Relaxed structures: Fm-3m TiN(100) on Fd-3m MgSc2S4(100)

13 cells of TiN(100) on 2 of MgSc2S4(100), with [05-1] along [001]; the film is strained by −1.5% and −1.5% in the plane and +0.7% along its normal. The learned potential PET-MAD placed the film on the substrate, for up to three pairs of terminations. DFT then relaxed up to 6 Å on each side of the interface, with the rest of the substrate held and the rest of the film rigid, and the same atoms of each slab alone.

The interface (14 Mg, 78 N, 56 S, 28 Sc and 78 Ti atoms), relaxed in r2SCAN+rVV10:
254
Lattice="7.5195 7.5195 0 -7.5195 7.5195 0 0 0 46.08" pbc="T T F"
S -1.888 7.897 6.907
S 5.632 7.897 6.907
S -5.744 9.232 7.642
S 1.776 9.232 7.642
Sc -3.788 7.882 8.197
Sc 3.732 7.882 8.197
Mg -0.104 0.268 8.419
Mg -0.104 7.788 8.419
S -3.85 5.584 9.581
S 3.67 5.584 9.581
Sc 1.825 3.394 9.676
Sc 1.825 10.914 9.676
S 0.04 5.493 9.827
S 0.04 13.012 9.827
S -0.241 2.042 10.149
Sc -1.929 3.922 10.145
S -0.241 9.561 10.149
Sc -1.929 11.442 10.145
S -3.604 9.484 10.154
S 3.916 9.484 10.154
Mg -3.708 7.317 11.398
Mg 3.811 7.317 11.398
S 1.825 3.767 12.369
S 1.825 11.287 12.369
Sc 0.117 5.681 12.515
Sc 0.116 13.201 12.515
Sc 0.025 1.949 12.624
S -1.723 3.899 12.6
Sc 0.025 9.469 12.624
S -1.723 11.418 12.6
S -1.689 7.513 12.687
S 5.83 7.513 12.687
S -5.733 7.566 12.672
S 1.787 7.566 12.672
Mg -3.76 3.76 13.909
Mg 3.76 3.76 13.909
S 0 1.769 15.16
S 0 5.751 15.16
Sc -5.64 7.519 15.239
Sc -1.88 7.519 15.239
Sc 1.88 7.519 15.239
Sc 5.64 7.519 15.239
S 0 9.288 15.16
S 0 13.27 15.16
S -3.76 5.751 15.317
S 3.76 5.751 15.317
S -3.76 9.289 15.317
S 3.76 9.289 15.317
Mg 0 3.76 16.568
Mg 0 11.279 16.568
S -5.529 7.519 17.819
S -1.991 7.519 17.819
S 1.991 7.519 17.819
S 5.529 7.519 17.819
Sc -3.76 5.64 17.897
Sc 3.76 5.64 17.897
Sc -3.76 9.399 17.897
Sc 3.76 9.399 17.897
S -1.991 3.76 17.976
S 1.991 3.76 17.976
S -1.991 11.279 17.976
S 1.991 11.279 17.976
Mg 0 0 19.227
Mg 0 7.52 19.227
Sc 1.854 3.896 20.545
S -3.772 5.473 20.458
S 3.76 5.615 20.522
S 3.795 9.475 20.513
S -3.777 9.631 20.509
S -0.051 9.554 20.512
Sc 1.928 11.211 20.513
Sc -1.913 11.376 20.517
S 0.027 2.03 20.564
Sc -1.875 3.784 20.561
S 0.059 13.055 20.582
S -0.035 5.584 20.74
Mg -3.772 7.528 21.618
Mg 3.854 7.55 22.091
Sc -0.032 9.378 22.945
Sc -0.035 1.855 23.006
Sc 0.109 13.234 23.025
S 1.701 11.222 23.072
S -1.766 3.71 23.201
S 1.709 3.752 23.174
S -1.871 7.534 23.18
S -1.659 11.353 23.161
S -5.6 7.606 23.299
S 1.706 7.591 23.401
Sc -0.013 5.669 23.454
S 5.93 7.487 23.451
Mg -3.724 10.482 23.972
Mg 3.664 11.012 24.54
Sc -3.669 7.229 24.922
S 0.087 5.788 25.899
S -4.514 5.288 25.991
S 3.596 9.157 25.991
S -3.444 9.321 25.991
Sc 1.713 7.654 26.066
N 1.703 7.752 28.254
N -0.03 1.409 28.441
N 2.286 4.858 28.448
N 5.188 5.46 28.436
Ti 2.914 9.527 28.438
N 1.133 10.677 28.417
N -3.481 3.722 28.514
N -0.63 4.276 28.503
Ti 0.488 5.991 28.466
N -4.081 6.666 28.544
N -1.216 7.216 28.472
N -1.748 10.108 28.502
Ti 2.302 12.412 28.49
N 0.555 13.569 28.458
Ti -1.76 2.56 28.617
Ti 1.121 3.146 28.622
Ti -2.37 5.468 28.584
Ti 3.495 6.572 28.594
Ti 6.348 7.201 28.623
Ti -5.814 7.783 28.632
N 4.634 8.321 28.568
Ti -2.935 8.383 28.563
Ti -0.071 8.971 28.579
N -4.692 9.52 28.581
Ti -3.5 11.22 28.597
Ti -0.596 11.84 28.608
Ti 1.704 7.77 30.522
Ti -0.028 1.411 30.648
N -1.766 2.573 30.602
N 1.12 3.152 30.606
Ti -3.525 3.721 30.619
Ti -0.61 4.324 30.625
Ti 2.27 4.894 30.613
N -2.349 5.463 30.587
Ti 5.18 5.458 30.632
N 0.543 6.046 30.567
Ti -4.077 6.625 30.638
N 3.439 6.612 30.583
Ti -1.184 7.2 30.611
N 6.339 7.193 30.604
N -5.814 7.777 30.613
N -2.918 8.358 30.599
Ti 4.582 8.353 30.643
N -0.022 8.936 30.568
N 2.863 9.502 30.56
Ti -1.761 10.091 30.636
Ti 1.158 10.663 30.601
N -3.502 11.249 30.596
N -0.595 11.824 30.59
N 2.29 12.404 30.574
Ti 0.573 13.551 30.636
Ti -4.659 9.509 30.659
Ti -1.77 2.569 32.702
Ti 1.123 3.156 32.706
N 2.283 4.887 32.745
Ti -2.338 5.464 32.697
Ti 0.547 6.046 32.692
Ti 3.439 6.62 32.69
N -1.183 7.199 32.746
Ti 6.331 7.196 32.704
Ti -5.814 7.775 32.705
N 1.706 7.775 32.722
Ti -2.915 8.36 32.71
Ti -0.025 8.932 32.685
Ti 2.865 9.507 32.698
N 1.13 10.666 32.738
Ti -3.496 11.249 32.698
Ti -0.606 11.822 32.693
Ti 2.288 12.396 32.701
N -0.029 1.414 32.762
N -3.5 3.727 32.754
N -0.609 4.309 32.755
N 5.177 5.463 32.755
N -4.078 6.618 32.761
N 4.595 8.354 32.758
N -4.656 9.515 32.769
N -1.76 10.09 32.758
N 0.552 13.557 32.754
N -1.762 2.57 34.832
N 1.13 3.149 34.832
N -2.341 5.462 34.832
N 0.551 6.041 34.832
N 3.443 6.619 34.832
N 6.336 7.198 34.832
N -5.811 7.776 34.832
N -2.919 8.355 34.832
N -0.027 8.933 34.832
N 2.865 9.511 34.832
N -3.498 11.247 34.832
N -0.606 11.825 34.832
N 2.286 12.404 34.832
Ti -0.028 1.415 34.865
Ti -3.499 3.728 34.865
Ti -0.607 4.307 34.865
Ti 2.285 4.885 34.865
Ti 5.177 5.464 34.865
Ti -4.077 6.62 34.865
Ti -1.185 7.199 34.865
Ti 1.707 7.777 34.865
Ti 4.599 8.356 34.865
Ti -4.656 9.512 34.865
Ti -1.764 10.091 34.865
Ti 1.128 10.669 34.865
Ti 0.55 13.561 34.865
N -0.029 1.413 36.973
Ti -1.766 2.569 36.951
Ti 1.126 3.148 36.951
N -3.499 3.726 36.973
N -0.607 4.305 36.973
N 2.285 4.883 36.973
Ti -2.344 5.462 36.951
N 5.177 5.462 36.973
Ti 0.548 6.04 36.951
N -4.078 6.619 36.973
Ti 3.44 6.618 36.951
N -1.186 7.197 36.973
Ti 6.332 7.197 36.951
Ti -5.815 7.775 36.951
N 1.706 7.775 36.973
Ti -2.923 8.354 36.951
N 4.599 8.354 36.973
Ti -0.031 8.932 36.951
N -4.656 9.511 36.973
Ti 2.861 9.511 36.951
N -1.764 10.089 36.973
N 1.128 10.668 36.973
Ti -3.501 11.246 36.951
Ti -0.609 11.824 36.951
Ti 2.283 12.403 36.951
N 0.55 13.56 36.973
Ti -0.028 1.412 38.968
Ti -3.499 3.726 38.968
Ti -0.607 4.304 38.968
Ti 2.285 4.883 38.968
Ti 5.178 5.461 38.968
Ti -4.077 6.618 38.968
Ti -1.185 7.196 38.968
Ti 1.707 7.775 38.968
Ti 4.599 8.353 38.968
Ti -4.656 9.51 38.968
Ti -1.764 10.088 38.968
Ti 1.129 10.667 38.968
Ti 0.55 13.559 38.968
N -1.763 2.571 39.168
N 1.13 3.149 39.168
N -2.341 5.463 39.168
N 0.551 6.042 39.168
N 3.443 6.62 39.168
N 6.335 7.198 39.168
N -5.812 7.777 39.168
N -2.92 8.355 39.168
N -0.027 8.934 39.168
N 2.865 9.512 39.168
N -3.498 11.247 39.168
N -0.606 11.826 39.168
N 2.286 12.404 39.168

The strained slab of Fm-3m TiN(100) alone (78 N and 78 Ti atoms), relaxed in r2SCAN+rVV10:
156
Lattice="7.5195 7.5195 0 -7.5195 7.5195 0 0 0 24" pbc="T T F"
N -0.024 1.42 6.644
N -3.495 3.733 6.644
N -0.602 4.312 6.644
N 2.29 4.89 6.644
N 5.182 5.469 6.644
N -4.073 6.626 6.645
N -1.181 7.204 6.644
N 1.711 7.782 6.645
N 4.603 8.361 6.644
N -4.651 9.518 6.644
N -1.759 10.096 6.644
N 1.133 10.675 6.644
N 0.554 13.567 6.644
Ti -1.759 2.577 6.829
Ti 1.133 3.155 6.829
Ti -2.338 5.469 6.829
Ti 0.554 6.047 6.829
Ti 3.447 6.626 6.829
Ti 6.339 7.204 6.829
Ti -5.808 7.782 6.829
Ti -2.916 8.361 6.829
Ti -0.024 8.939 6.829
Ti 2.868 9.518 6.829
Ti -3.494 11.253 6.829
Ti -0.602 11.831 6.829
Ti 2.29 12.41 6.829
Ti -0.024 1.42 8.848
N -1.759 2.577 8.81
N 1.133 3.155 8.81
Ti -3.494 3.733 8.848
Ti -0.602 4.312 8.848
Ti 2.29 4.891 8.848
N -2.338 5.469 8.81
Ti 5.182 5.469 8.848
N 0.555 6.047 8.809
Ti -4.073 6.626 8.848
N 3.447 6.626 8.81
Ti -1.181 7.204 8.848
N 6.339 7.204 8.81
N -5.808 7.783 8.81
Ti 1.711 7.783 8.848
N -2.916 8.361 8.81
Ti 4.603 8.361 8.848
N -0.024 8.939 8.81
Ti -4.651 9.518 8.848
N 2.868 9.518 8.809
Ti -1.759 10.097 8.848
Ti 1.133 10.675 8.848
N -3.494 11.253 8.81
N -0.602 11.832 8.81
N 2.29 12.41 8.81
Ti 0.554 13.567 8.848
Ti -1.759 2.577 10.905
Ti 1.133 3.155 10.905
Ti -2.337 5.469 10.905
Ti 0.555 6.047 10.905
Ti 3.447 6.626 10.906
Ti 6.339 7.204 10.905
Ti -5.808 7.782 10.905
Ti -2.916 8.361 10.905
Ti -0.023 8.939 10.905
Ti 2.868 9.518 10.905
Ti -3.494 11.253 10.905
Ti -0.602 11.831 10.905
Ti 2.29 12.41 10.905
N -0.024 1.42 10.973
N -3.494 3.734 10.974
N -0.602 4.312 10.973
N 2.29 4.89 10.973
N 5.182 5.469 10.973
N -4.073 6.625 10.973
N -1.18 7.204 10.973
N 1.712 7.782 10.973
N 4.604 8.361 10.973
N -4.651 9.518 10.973
N -1.759 10.096 10.973
N 1.133 10.675 10.974
N 0.554 13.566 10.973
N -1.758 2.576 13.049
N 1.134 3.155 13.049
N -2.337 5.468 13.049
N 0.555 6.047 13.049
N 3.448 6.625 13.049
N 6.34 7.204 13.049
N -5.807 7.782 13.049
N -2.915 8.361 13.049
N -0.023 8.939 13.049
N 2.869 9.518 13.049
N -3.493 11.253 13.049
N -0.601 11.831 13.049
N 2.291 12.41 13.049
Ti -0.024 1.421 13.082
Ti -3.495 3.734 13.082
Ti -0.603 4.313 13.082
Ti 2.289 4.891 13.082
Ti 5.182 5.47 13.082
Ti -4.073 6.626 13.082
Ti -1.181 7.205 13.082
Ti 1.711 7.783 13.082
Ti 4.603 8.362 13.082
Ti -4.652 9.518 13.082
Ti -1.76 10.097 13.082
Ti 1.133 10.675 13.082
Ti 0.554 13.568 13.082
N -0.025 1.419 15.19
Ti -1.762 2.575 15.168
Ti 1.13 3.154 15.168
N -3.495 3.732 15.19
N -0.603 4.311 15.19
N 2.289 4.889 15.19
Ti -2.34 5.468 15.168
N 5.181 5.468 15.19
Ti 0.552 6.046 15.168
N -4.074 6.625 15.19
Ti 3.444 6.625 15.168
N -1.181 7.203 15.19
Ti 6.336 7.203 15.168
Ti -5.811 7.781 15.168
N 1.711 7.782 15.19
Ti -2.918 8.36 15.168
N 4.603 8.36 15.19
Ti -0.026 8.938 15.168
N -4.652 9.517 15.19
Ti 2.866 9.517 15.168
N -1.76 10.095 15.19
N 1.132 10.674 15.19
Ti -3.497 11.252 15.168
Ti -0.605 11.83 15.168
Ti 2.287 12.409 15.168
N 0.554 13.566 15.19
Ti -0.024 1.418 17.186
Ti -3.494 3.732 17.186
Ti -0.602 4.31 17.186
Ti 2.29 4.889 17.186
Ti 5.182 5.467 17.186
Ti -4.073 6.624 17.186
Ti -1.181 7.202 17.186
Ti 1.711 7.781 17.186
Ti 4.604 8.359 17.186
Ti -4.651 9.516 17.186
Ti -1.759 10.095 17.186
Ti 1.133 10.673 17.186
Ti 0.554 13.565 17.186
N -1.758 2.577 17.385
N 1.134 3.155 17.385
N -2.337 5.469 17.385
N 0.555 6.048 17.385
N 3.448 6.626 17.385
N 6.34 7.205 17.385
N -5.807 7.783 17.385
N -2.915 8.361 17.385
N -0.023 8.94 17.385
N 2.869 9.518 17.385
N -3.494 11.254 17.385
N -0.601 11.832 17.385
N 2.291 12.41 17.385
